Relaxed structures from a DFT study of Sn on Pt's site in Pt (Fm-3m)

They can include metastable forms and reference structures, such as a clean host or a free molecule. Learned potentials proposed many of the starting structures, and made any amorphous part.

A periodic cell (Pt107Sn, net moment 22.6 μB), relaxed in r2SCAN:
108
Lattice="0 0 11.821 11.821 0 0 0 11.821 0" pbc="T T T"
Pt 0.017 0 0
Pt 3.924 0 0
Sn 7.881 0 0
Pt 1.97 1.978 0
Pt 5.904 1.976 0
Pt 9.857 1.976 0
Pt 0.015 3.955 0
Pt 3.926 3.955 0
Pt 7.881 3.957 0
Pt 1.97 5.91 0
Pt 5.903 5.91 0
Pt 9.858 5.91 0
Pt 0.015 7.866 0
Pt 3.926 7.866 0
Pt 7.881 7.864 0
Pt 1.97 9.843 0
Pt 5.904 9.845 0
Pt 9.857 9.845 0
Pt 1.97 0 1.978
Pt 5.904 0 1.976
Pt 9.857 0 1.976
Pt 0 1.969 1.969
Pt 3.94 1.969 1.969
Pt 7.881 1.976 1.976
Pt 1.97 3.941 1.976
Pt 5.912 3.94 1.969
Pt 9.85 3.94 1.969
Pt 0.001 5.91 1.976
Pt 3.94 5.91 1.976
Pt 7.881 5.91 1.978
Pt 1.97 7.88 1.976
Pt 5.912 7.881 1.969
Pt 9.85 7.881 1.969
Pt 7.881 9.845 1.976
Pt 0 9.852 1.969
Pt 3.94 9.852 1.969
Pt 1.97 1.976 3.941
Pt 5.912 1.969 3.94
Pt 9.85 1.969 3.94
Pt 3.943 3.938 3.938
Pt 11.819 3.938 3.938
Pt 1.97 5.91 3.942
Pt 5.905 5.91 3.941
Pt 9.857 5.91 3.941
Pt 3.943 7.883 3.938
Pt 11.819 7.883 3.938
Pt 1.97 9.845 3.941
Pt 5.912 9.852 3.94
Pt 9.85 9.852 3.94
Pt 0.015 0 3.955
Pt 3.926 0 3.955
Pt 7.881 0 3.957
Pt 7.881 3.955 3.955
Pt 7.881 7.866 3.955
Pt 1.97 0 5.91
Pt 5.903 0 5.91
Pt 9.858 0 5.91
Pt 0.001 1.976 5.91
Pt 3.94 1.976 5.91
Pt 7.881 1.978 5.91
Pt 1.97 3.942 5.91
Pt 5.905 3.941 5.91
Pt 9.857 3.941 5.91
Pt 0.002 5.91 5.91
Pt 3.938 5.91 5.91
Pt 7.881 5.91 5.91
Pt 1.97 7.879 5.91
Pt 5.905 7.88 5.91
Pt 9.857 7.88 5.91
Pt 0.001 9.845 5.91
Pt 3.94 9.845 5.91
Pt 7.881 9.843 5.91
Pt 0.015 0 7.866
Pt 3.926 0 7.866
Pt 7.881 0 7.864
Pt 1.97 1.976 7.88
Pt 5.912 1.969 7.881
Pt 9.85 1.969 7.881
Pt 3.943 3.938 7.883
Pt 11.819 3.938 7.883
Pt 7.881 3.955 7.866
Pt 1.97 5.91 7.879
Pt 5.905 5.91 7.88
Pt 9.857 5.91 7.88
Pt 3.943 7.883 7.883
Pt 7.881 7.866 7.866
Pt 11.819 7.883 7.883
Pt 1.97 9.845 7.88
Pt 5.912 9.852 7.881
Pt 9.85 9.852 7.881
Pt 1.97 0 9.843
Pt 5.904 0 9.845
Pt 9.857 0 9.845
Pt 7.881 1.976 9.845
Pt 1.97 3.941 9.845
Pt 0.001 5.91 9.845
Pt 3.94 5.91 9.845
Pt 7.881 5.91 9.843
Pt 1.97 7.88 9.845
Pt 7.881 9.845 9.845
Pt 0 1.969 9.852
Pt 3.94 1.969 9.852
Pt 5.912 3.94 9.852
Pt 9.85 3.94 9.852
Pt 5.912 7.881 9.852
Pt 9.85 7.881 9.852
Pt 0 9.852 9.852
Pt 3.94 9.852 9.852
